Relaxed structures from a DFT study of C on As's site at the Ga core of the 90° Shockley partial in GaAs (F-43m)

They can include metastable forms and reference structures, such as a clean host or a free molecule. Learned potentials proposed many of the starting structures, and made any amorphous part.

The defect in the dipole's cell (As287CGa288, charge -1), relaxed in r2SCAN:
576
Lattice="19.6274 -19.6999 0.0151 21.968 19.6999 -0.0305 0 0 16.0337" pbc="T T T"
As 20.437 -16.823 0.01
Ga 22.733 -15.998 0.011
As 15.681 -13.526 0.01
As 22.628 -13.54 0.007
Ga 18.004 -12.703 0.011
As 10.98 -10.245 0.021
As 17.97 -10.241 0.007
Ga 20.293 -9.431 0.005
As 20.326 -6.972 0.005
As 27.203 -6.994 0
Ga 22.644 -6.152 0.002
Ga 29.508 -6.21 0.019
Ga 8.595 -6.109 0.016
As 8.504 -3.655 0.016
As 22.765 -3.692 0
As 29.563 -3.75 0.012
Ga 3.808 -2.868 0.014
Ga 18.194 -2.85 -0.003
Ga 25.084 -2.865 -0.007
As 18.523 -0.412 -0.003
Ga 1.109 0.417 0.021
As 35.445 2.83 0.003
As 21.115 2.867 -0.004
C 14.325 3.019 0.012
Ga 16.226 3.603 0.004
Ga 23.445 3.703 -0.007
Ga 37.759 3.716 -0.012
As 16.658 6.078 0.009
As 30.598 6.108 0.03
As 23.569 6.158 -0.002
Ga 18.94 6.933 -0.001
Ga 25.899 6.973 0.002
Ga 32.936 6.966 -0.001
As 12.136 9.405 -0.012
As 18.999 9.397 0.003
As 25.94 9.435 -0.001
Ga 14.43 10.199 0.026
Ga 21.294 10.241 -0.006
Ga 28.266 10.263 0.01
As 21.27 12.703 -0.01
As 28.245 12.727 -0.006
Ga 16.686 13.46 -0.009
Ga 23.573 13.535 -0.012
As 23.469 15.994 -0.022
Ga 18.848 16.799 -0.02
As 3.45 -0.416 0.076
Ga 7.942 0.399 0.062
Ga 30.579 3.622 0.085
As 14.403 12.641 0.068
Ga 31.871 -3.019 0.215
Ga 13.961 1.027 0.236
As 32.428 -0.627 0.723
Ga 11.718 0.673 1.257
As 34.722 -0.616 1.742
Ga 13.369 3.724 1.653
As 12.247 -3.555 1.845
Ga 12.181 -6.033 1.941
Ga 14.678 -2.73 1.945
As 28.79 -0.477 1.949
Ga 24.319 0.424 1.932
As 17.619 2.873 1.945
As 11.041 2.979 1.866
Ga 8.716 7.001 1.938
As 16.984 -16.812 2.012
Ga 19.292 -15.982 2.016
As 19.173 -13.528 2.012
As 26.054 -13.51 1.988
Ga 14.473 -12.736 2.016
Ga 21.482 -12.714 2.01
As 14.467 -10.253 2.008
As 21.443 -10.259 2.007
As 28.31 -10.265 1.988
Ga 30.622 -9.521 2.003
Ga 9.815 -9.379 2.029
Ga 16.802 -9.419 2.013
Ga 23.747 -9.435 2.007
As 30.608 -7.09 2.01
As 23.771 -6.982 2.005
As 9.83 -6.889 2.015
As 16.84 -6.95 2.015
Ga 26.077 -6.178 2.002
Ga 19.18 -6.144 2.01
As 5.024 -3.669 2.026
As 19.306 -3.686 2.013
As 26.167 -3.72 1.998
Ga 35.105 -3.037 2.008
Ga 21.643 -2.856 2.001
Ga 28.471 -2.937 2.013
As 21.967 -0.409 1.982
As 15.178 -0.309 1.984
Ga 17.483 0.422 2.035
Ga 39.273 0.433 1.972
As 4.247 2.871 2.001
As 24.62 2.872 1.985
Ga 34.154 3.579 2.009
Ga 6.507 3.748 1.962
Ga 19.935 3.689 1.973
Ga 26.994 3.669 1.997
As 20.105 6.142 1.999
As 27.08 6.139 2
As 34.1 6.08 1.995
As 13.295 6.165 1.967
Ga 29.429 6.948 2.04
Ga 15.568 6.976 1.986
Ga 22.412 6.977 1.999
As 15.58 9.413 2.024
As 22.461 9.437 2
As 29.46 9.435 2.014
Ga 17.865 10.231 2.005
Ga 24.775 10.267 2
As 17.83 12.682 2.006
As 24.756 12.729 1.995
Ga 20.112 13.52 1.995
Ga 27.075 13.57 2.001
As 20.003 15.976 1.983
Ga 22.283 16.816 1.98
As 21.959 19.274 1.985
Ga 32.891 -6.308 2.115
Ga 7.347 -2.79 2.063
Ga 4.656 0.422 2.063
As 31.704 2.774 2.138
As 32.854 -3.875 2.239
As 7.039 -0.337 2.2
Ga 31.032 0.397 2.453
As 11.779 -0.334 3.599
Ga 11.207 -2.716 3.9
As 38.075 -0.428 3.914
Ga 27.643 0.402 3.904
Ga 35.692 0.417 3.88
As 14.261 2.896 3.869
Ga 9.91 3.806 3.893
As 9.854 6.234 3.94
As 20.445 -16.821 4.019
Ga 22.741 -15.996 4.022
As 15.677 -13.537 4.015
As 22.625 -13.545 4.015
Ga 18.003 -12.711 4.015
Ga 24.92 -12.727 4.007
As 10.981 -10.254 4.026
As 17.972 -10.251 4.012
As 24.87 -10.279 4.009
Ga 27.167 -9.485 3.998
Ga 13.305 -9.374 4.004
Ga 20.295 -9.438 4.011
As 20.329 -6.98 4.009
As 27.161 -7.05 4.006
As 13.325 -6.886 3.98
Ga 29.471 -6.342 4.013
Ga 22.643 -6.154 4.007
Ga 15.677 -6.073 4.008
Ga 8.675 -5.99 4.025
As 29.461 -3.925 4.003
As 36.235 -3.771 4.031
As 22.761 -3.698 4.002
As 15.767 -3.6 4.003
As 8.707 -3.484 4.028
Ga 3.784 -2.876 4.019
Ga 25.075 -2.877 3.999
Ga 18.157 -2.837 4.012
As 3.447 -0.421 4.017
As 25.345 -0.423 3.972
Ga 1.13 0.422 3.995
Ga 14.079 0.433 4.022
Ga 20.861 0.423 4.018
As 28.14 2.828 4.024
As 21.107 2.875 3.979
As 35.416 2.861 3.997
As 7.615 2.999 3.977
Ga 16.561 3.66 3.988
Ga 23.447 3.699 3.985
Ga 37.756 3.704 3.979
As 16.67 6.126 4
As 23.581 6.161 3.997
Ga 12.163 6.962 3.969
Ga 18.962 6.95 4.004
Ga 25.912 6.986 4
Ga 32.937 6.952 4.008
As 12.141 9.404 3.997
As 19.005 9.407 4.006
As 25.963 9.457 4
Ga 14.439 10.182 4.035
Ga 21.299 10.245 4.005
Ga 28.295 10.305 4.009
As 21.268 12.703 4
As 28.306 12.789 3.998
Ga 16.686 13.475 4.018
Ga 23.569 13.531 3.996
As 23.454 15.987 3.987
Ga 18.849 16.817 3.98
As 18.52 -0.402 4.07
Ga 30.562 3.614 4.132
As 30.592 6.101 4.072
As 14.421 12.615 4.078
Ga 31.67 -3.047 4.243
Ga 8.085 0.604 4.284
As 31.153 -0.641 4.77
Ga 10.33 0.598 5.307
As 28.85 -0.626 5.764
As 34.775 -0.48 5.928
Ga 39.252 0.422 5.929
As 10.95 2.922 5.898
Ga 13.242 3.703 5.931
As 16.964 -16.821 6.017
Ga 19.28 -15.993 6.023
As 19.164 -13.536 6.023
As 26.055 -13.51 6.024
Ga 14.508 -12.693 6.018
Ga 21.477 -12.723 6.021
As 21.435 -10.267 6.019
As 28.315 -10.266 6.002
As 14.484 -10.225 6.005
Ga 30.624 -9.512 6.02
Ga 9.815 -9.384 6.029
Ga 16.815 -9.406 6.011
Ga 23.739 -9.447 6.012
As 30.61 -7.075 6.035
As 23.758 -6.996 6.014
As 9.828 -6.894 6.027
As 16.849 -6.944 6
Ga 26.064 -6.208 6.013
Ga 19.188 -6.145 6.011
Ga 12.175 -6.035 6.003
As 26.128 -3.76 6.012
As 5.001 -3.696 6.014
As 19.314 -3.692 6.004
As 12.23 -3.549 5.997
Ga 28.428 -3.033 5.989
Ga 21.649 -2.86 6.006
Ga 35.078 -2.946 6.018
Ga 7.311 -2.806 6.01
Ga 14.643 -2.759 6.047
As 21.984 -0.414 6.013
Ga 24.299 0.438 5.996
As 4.254 2.878 6.01
As 17.681 2.867 6.008
As 24.597 2.885 6
Ga 6.528 3.749 6.008
Ga 19.995 3.683 6.001
Ga 26.957 3.698 5.998
Ga 34.231 3.695 6.039
As 20.113 6.144 6.007
As 13.261 6.152 5.987
As 27.068 6.16 6.012
As 34.153 6.158 6.011
Ga 15.558 6.946 6.009
Ga 8.722 6.995 5.963
Ga 22.422 6.972 6.003
Ga 29.412 6.976 6.048
As 15.574 9.392 6.037
As 22.464 9.432 6.006
As 29.453 9.454 6.021
Ga 17.865 10.214 6.01
Ga 24.777 10.257 6.004
As 17.838 12.663 6.01
As 24.749 12.716 5.999
Ga 20.114 13.527 6.002
Ga 27.065 13.55 5.996
As 20.005 15.987 5.989
Ga 22.287 16.826 5.99
As 21.977 19.288 5.966
Ga 32.9 -6.299 6.092
As 6.758 -0.397 6.093
Ga 4.478 0.414 6.054
Ga 17.325 0.423 6.068
As 32.867 -3.863 6.172
As 14.932 -0.313 6.181
As 31.903 2.826 6.153
Ga 32.548 0.443 6.46
As 10.211 -0.381 7.628
Ga 10.819 -2.765 7.909
As 25.502 -0.419 7.938
Ga 27.892 0.418 7.898
Ga 35.929 0.392 7.883
Ga 9.893 3.762 7.928
As 20.446 -16.821 8.028
Ga 22.746 -15.998 8.029
As 15.681 -13.525 8.027
As 22.633 -13.54 8.025
Ga 18.003 -12.699 8.028
Ga 24.92 -12.687 8.018
As 10.979 -10.245 8.037
As 17.967 -10.236 8.023
As 24.886 -10.242 8.017
Ga 13.313 -9.403 8.013
Ga 20.292 -9.43 8.022
Ga 27.193 -9.448 8.009
As 20.324 -6.971 8.022
As 27.205 -6.998 8.018
As 13.354 -6.931 7.987
Ga 22.642 -6.15 8.019
Ga 29.513 -6.223 8.037
Ga 8.596 -6.108 8.033
Ga 15.703 -6.123 8.014
As 29.565 -3.759 8.03
As 36.227 -3.797 8.005
As 8.506 -3.653 8.032
As 15.829 -3.668 8.007
As 22.761 -3.689 8.016
Ga 3.812 -2.863 8.031
Ga 18.191 -2.862 8.015
Ga 25.081 -2.863 8.009
As 18.535 -0.421 8.014
As 38.225 -0.435 7.966
Ga 1.111 0.418 8.039
Ga 20.851 0.423 7.999
As 35.445 2.83 8.02
As 7.645 2.877 8.001
As 21.129 2.872 8.013
As 28.169 2.859 7.983
As 14.348 3.01 8.013
Ga 16.631 3.744 8.017
Ga 23.456 3.706 8.01
Ga 37.758 3.716 8.005
As 30.595 6.109 8.047
As 9.849 6.197 7.964
As 16.706 6.181 8.024
As 23.573 6.161 8.015
Ga 12.149 6.962 7.996
Ga 18.996 6.984 8.015
Ga 25.901 6.976 8.019
Ga 32.934 6.966 8.016
As 12.138 9.395 8.006
As 19.02 9.433 8.02
As 25.943 9.438 8.015
Ga 14.432 10.193 8.043
Ga 21.314 10.261 8.011
Ga 28.268 10.265 8.027
As 21.279 12.718 8.007
As 28.246 12.729 8.01
Ga 16.686 13.459 8.008
Ga 23.581 13.544 8.004
As 23.474 16 7.995
Ga 18.848 16.798 7.997
As 3.453 -0.412 8.096
Ga 7.921 0.397 8.073
Ga 30.574 3.623 8.101
As 14.404 12.635 8.085
Ga 31.872 -3.022 8.232
Ga 13.895 0.626 8.274
As 32.427 -0.629 8.74
Ga 11.657 0.603 9.323
As 34.721 -0.617 9.759
As 12.243 -3.558 9.867
Ga 24.32 0.427 9.95
As 10.982 2.923 9.92
As 16.986 -16.812 10.027
Ga 19.294 -15.981 10.031
As 19.173 -13.527 10.028
As 26.058 -13.511 10.01
Ga 14.472 -12.735 10.032
Ga 21.484 -12.714 10.026
As 14.466 -10.252 10.025
As 21.443 -10.259 10.023
As 28.315 -10.271 10.011
Ga 30.63 -9.538 10.032
Ga 9.814 -9.381 10.046
Ga 16.801 -9.416 10.032
Ga 23.747 -9.436 10.023
As 30.612 -7.103 10.03
As 23.771 -6.983 10.02
As 9.829 -6.891 10.032
As 16.836 -6.946 10.039
Ga 26.077 -6.177 10.017
Ga 19.178 -6.145 10.028
Ga 12.179 -6.037 9.958
As 5.027 -3.666 10.043
As 19.303 -3.687 10.034
As 26.167 -3.719 10.013
Ga 35.105 -3.039 10.025
Ga 21.64 -2.854 10.019
Ga 28.471 -2.938 10.027
Ga 14.688 -2.789 9.996
As 28.789 -0.478 9.964
As 21.969 -0.406 10.002
Ga 17.503 0.414 10.046
Ga 39.274 0.433 9.989
As 4.261 2.873 10.023
As 17.703 2.869 10.024
As 24.614 2.875 10.012
Ga 34.152 3.579 10.025
Ga 6.525 3.748 9.992
Ga 20.002 3.695 10.024
Ga 26.99 3.67 10.018
Ga 13.225 3.806 10.041
As 27.079 6.14 10.018
As 34.099 6.081 10.011
As 13.274 6.226 10.028
As 20.118 6.151 10.023
Ga 8.722 6.994 9.972
Ga 15.578 6.971 10.038
Ga 22.423 6.984 10.02
As 15.58 9.41 10.045
As 22.467 9.443 10.018
As 29.459 9.435 10.031
Ga 17.867 10.233 10.027
Ga 24.78 10.271 10.018
As 17.83 12.684 10.024
As 24.759 12.733 10.013
Ga 20.113 13.521 10.013
Ga 27.078 13.573 10.018
As 20.004 15.976 10.001
Ga 22.284 16.817 9.997
As 21.96 19.275 10.003
Ga 32.892 -6.312 10.133
Ga 7.35 -2.787 10.081
As 15.212 -0.382 10.07
Ga 4.662 0.423 10.085
Ga 29.428 6.947 10.058
As 7.046 -0.334 10.224
As 31.702 2.774 10.153
As 32.854 -3.878 10.256
Ga 31.032 0.397 10.469
As 11.776 -0.354 11.656
Ga 11.202 -2.734 11.931
As 38.075 -0.429 11.931
Ga 27.643 0.402 11.919
Ga 35.692 0.417 11.896
As 20.446 -16.821 12.034
Ga 22.742 -15.997 12.039
As 15.677 -13.537 12.031
As 22.625 -13.545 12.031
Ga 18.002 -12.711 12.03
Ga 24.92 -12.727 12.027
As 10.981 -10.254 12.043
As 17.972 -10.251 12.029
As 24.869 -10.279 12.025
Ga 27.166 -9.485 12.016
Ga 13.305 -9.375 12.021
Ga 20.294 -9.438 12.027
As 20.329 -6.98 12.026
As 27.161 -7.049 12.021
As 13.324 -6.887 11.999
Ga 29.471 -6.342 12.028
Ga 22.643 -6.154 12.023
Ga 15.677 -6.078 12.043
Ga 8.674 -5.994 12.044
As 29.461 -3.924 12.016
As 36.235 -3.772 12.049
As 22.761 -3.698 12.018
As 8.704 -3.489 12.048
Ga 3.786 -2.876 12.036
Ga 25.075 -2.877 12.014
Ga 18.157 -2.838 12.035
As 3.451 -0.421 12.037
As 25.345 -0.423 11.99
Ga 1.133 0.422 12.013
Ga 20.863 0.423 12.041
As 28.14 2.828 12.042
As 21.106 2.876 12.045
As 35.415 2.861 12.012
As 7.62 3.001 12.023
Ga 16.56 3.658 12.031
Ga 23.447 3.699 12.024
Ga 37.756 3.704 11.994
Ga 9.926 3.782 11.983
As 16.668 6.124 12.043
As 9.861 6.216 11.972
As 23.581 6.161 12.021
Ga 18.96 6.95 12.026
Ga 25.912 6.985 12.02
Ga 32.937 6.952 12.025
As 12.14 9.4 12.043
As 19.005 9.406 12.026
As 25.963 9.456 12.019
Ga 21.299 10.245 12.023
Ga 28.294 10.304 12.027
As 21.268 12.703 12.017
As 28.305 12.788 12.016
Ga 16.686 13.474 12.037
Ga 23.569 13.531 12.013
As 23.455 15.987 12.004
Ga 18.849 16.816 11.997
As 15.767 -3.608 12.062
As 18.522 -0.401 12.092
Ga 14.081 0.424 12.068
As 14.259 2.892 12.085
Ga 30.562 3.614 12.149
As 30.592 6.101 12.09
Ga 12.164 6.957 12.062
Ga 14.438 10.179 12.061
As 14.421 12.612 12.097
Ga 31.67 -3.047 12.258
Ga 8.1 0.607 12.316
As 31.154 -0.641 12.786
Ga 10.339 0.611 13.362
As 28.851 -0.625 13.779
As 34.776 -0.479 13.944
Ga 39.251 0.422 13.945
As 16.962 -16.821 14.032
Ga 19.277 -15.993 14.037
As 19.163 -13.537 14.038
As 26.052 -13.508 14.044
Ga 14.509 -12.694 14.035
Ga 21.475 -12.723 14.037
As 21.434 -10.267 14.035
As 28.313 -10.265 14.019
As 14.485 -10.226 14.022
Ga 30.617 -9.495 14.047
Ga 9.816 -9.384 14.047
Ga 16.817 -9.411 14.031
Ga 23.738 -9.446 14.027
As 16.853 -6.951 14.026
As 23.757 -6.995 14.029
As 9.83 -6.894 14.045
Ga 26.063 -6.207 14.027
Ga 19.19 -6.144 14.029
Ga 12.178 -6.036 14.024
As 26.128 -3.759 14.027
As 5 -3.698 14.031
As 19.317 -3.691 14.024
As 12.232 -3.551 14.025
Ga 28.427 -3.031 14.002
Ga 21.652 -2.862 14.024
Ga 35.078 -2.945 14.035
Ga 7.31 -2.808 14.03
As 21.984 -0.417 14.034
Ga 24.299 0.436 14.014
As 4.244 2.875 14.03
As 11.038 2.911 13.964
As 24.604 2.882 14.027
Ga 6.513 3.75 14.037
Ga 26.962 3.697 14.019
As 20.099 6.136 14.031
As 27.069 6.159 14.031
As 34.153 6.158 14.028
Ga 8.721 6.994 13.988
Ga 22.41 6.966 14.024
As 22.458 9.426 14.025
As 29.454 9.453 14.039
Ga 17.86 10.208 14.032
Ga 24.772 10.253 14.023
As 17.837 12.658 14.028
As 24.747 12.713 14.016
Ga 20.112 13.524 14.02
Ga 27.063 13.548 14.014
As 20.004 15.985 14.006
Ga 22.286 16.825 14.006
As 21.976 19.286 13.981
As 30.605 -7.062 14.054
Ga 32.899 -6.296 14.109
Ga 14.633 -2.713 14.096
As 6.768 -0.399 14.118
Ga 4.486 0.412 14.075
Ga 17.309 0.435 14.078
As 17.594 2.877 14.09
Ga 19.927 3.679 14.053
Ga 34.232 3.695 14.055
As 13.276 6.073 14.05
Ga 15.541 6.94 14.063
Ga 29.413 6.976 14.065
As 15.571 9.387 14.059
As 32.867 -3.86 14.189
As 14.916 -0.255 14.245
As 31.905 2.826 14.168
Ga 13.409 3.584 14.334
Ga 32.548 0.443 14.475
As 10.238 -0.382 15.663
Ga 10.816 -2.767 15.932
Ga 27.894 0.416 15.915
Ga 35.929 0.393 15.9
Ga 9.888 3.757 15.935
Ga 24.914 -12.684 16.034
As 24.882 -10.239 16.033
Ga 13.315 -9.404 16.03
Ga 27.188 -9.443 16.023
As 13.356 -6.932 16.006
Ga 15.703 -6.116 16.032
As 36.227 -3.796 16.021
As 15.834 -3.66 16.025
As 25.504 -0.422 15.955
As 38.225 -0.435 15.982
Ga 20.839 0.418 16.015
As 7.64 2.877 16.017
As 28.177 2.857 16
As 9.856 6.199 15.977
Ga 12.163 6.973 16.009
